Relaxed crystal structures

NiPt4 (R-3m), relaxed in r2SCAN:
{"group": "R-3m", "cell": {"a": 2.742, "c": 33.613}, "sites": [["Ni", "3a", 0, 0, 0], ["Pt", "6c", 0, 0, 0.2017], ["Pt", "6c", 0, 0, 0.3942]]}

NiPt3 (R-3m), relaxed in r2SCAN:
{"group": "R-3m", "cell": {"a": 2.737, "c": 26.672}, "sites": [["Ni", "3a", 0, 0, 0], ["Pt", "3b", 0, 0, 0.5], ["Pt", "6c", 0, 0, 0.2565]]}

NiPt3 (P63/mmc), relaxed in r2SCAN:
{"group": "P6_3/mmc", "cell": {"a": 2.739, "c": 17.829}, "sites": [["Ni", "2b", 0, 0, 0.25], ["Pt", "2a", 0, 0, 0], ["Pt", "4f", "1/3", "2/3", 0.1344]]}

Ni3Pt11 (P2/m), relaxed in r2SCAN:
{"group": "P2/m", "cell": {"a": 8.256, "b": 2.746, "c": 9.035, "beta": 95.74}, "sites": [["Ni", "1a", 0, 0, 0], ["Ni", "2n", 0.2875, 0.5, 0.0692], ["Pt", "2m", 0.579, 0, 0.1337], ["Pt", "2n", 0.8662, 0.5, 0.1961], ["Pt", "2m", 0.1469, 0, 0.2656], ["Pt", "2n", 0.4262, 0.5, 0.3486], ["Pt", "2m", 0.7147, 0, 0.4254], ["Pt", "1f", 0, 0.5, 0.5]]}

Ni9Pt28 (R-3), relaxed in r2SCAN:
{"group": "R-3", "cell": {"a": 7.276, "c": 34.772}, "sites": [["Ni", "3a", 0, 0, 0], ["Ni", "6c", 0, 0, 0.3238], ["Ni", "18f", 0.3256, -0.0176, 0.0026], ["Pt", "6c", 0, 0, 0.395], ["Pt", "18f", 0.1474, 0.4282, 0.4012], ["Pt", "18f", 0.8532, 0.5712, 0.3967], ["Pt", "6c", 0, 0, 0.198], ["Pt", "18f", 0.1417, 0.4307, 0.2002], ["Pt", "18f", 0.8565, 0.5715, 0.201]]}

Ni7Pt25 (R-3m), relaxed in r2SCAN:
{"group": "R-3m", "cell": {"a": 5.484, "c": 53.608}, "sites": [["Ni", "3a", 0, 0, 0], ["Ni", "9e", 0.5, 0, 0], ["Ni", "9d", 0.5, 0, 0.5], ["Pt", "3b", 0, 0, 0.5], ["Pt", "6c", 0, 0, 0.1279], ["Pt", "18h", 0.5014, 0.4986, 0.1269], ["Pt", "6c", 0, 0, 0.2501], ["Pt", "18h", 0.5001, 0.4999, 0.2506], ["Pt", "6c", 0, 0, 0.3714], ["Pt", "18h", 0.5, 0.5, 0.3716]]}

Ni3Pt7 (R-3m), relaxed in r2SCAN:
{"group": "R-3m", "cell": {"a": 5.431, "c": 33.306}, "sites": [["Ni", "3a", 0, 0, 0], ["Ni", "9e", 0.5, 0, 0], ["Ni", "6c", 0, 0, 0.3954], ["Pt", "18h", 0.4998, 0.5002, 0.3941], ["Pt", "6c", 0, 0, 0.2021], ["Pt", "18h", 0.4992, 0.5008, 0.2025]]}

NiPt3 (P-3m1), relaxed in r2SCAN:
{"group": "P-3m1", "cell": {"a": 5.477, "c": 13.338}, "sites": [["Ni", "6i", 0.8362, 0.1638, 0.1635], ["Pt", "1a", 0, 0, 0], ["Pt", "3e", 0.5, 0, 0], ["Pt", "2d", "1/3", "2/3", 0.1618], ["Pt", "2d", "2/3", "1/3", 0.3173], ["Pt", "6i", 0.1652, 0.8348, 0.3229], ["Pt", "1b", 0, 0, 0.5], ["Pt", "3f", 0.5, 0, 0.5]]}

Ni3Pt5 (P-3m1), relaxed in r2SCAN:
{"group": "P-3m1", "cell": {"a": 5.42, "c": 13.125}, "sites": [["Ni", "6i", 0.8381, 0.1619, 0.1579], ["Ni", "1a", 0, 0, 0], ["Ni", "2d", "1/3", "2/3", 0.1591], ["Pt", "3e", 0.5, 0, 0], ["Pt", "2d", "2/3", "1/3", 0.3138], ["Pt", "6i", 0.1667, 0.8333, 0.3156], ["Pt", "1b", 0, 0, 0.5], ["Pt", "3f", 0.5, 0, 0.5]]}

NiPt3 (P4/mmm), relaxed in r2SCAN:
{"group": "P4/mmm", "cell": {"a": 2.744, "c": 7.564}, "sites": [["Ni", "1a", 0, 0, 0], ["Pt", "2h", 0.5, 0.5, 0.2284], ["Pt", "1b", 0, 0, 0.5]]}
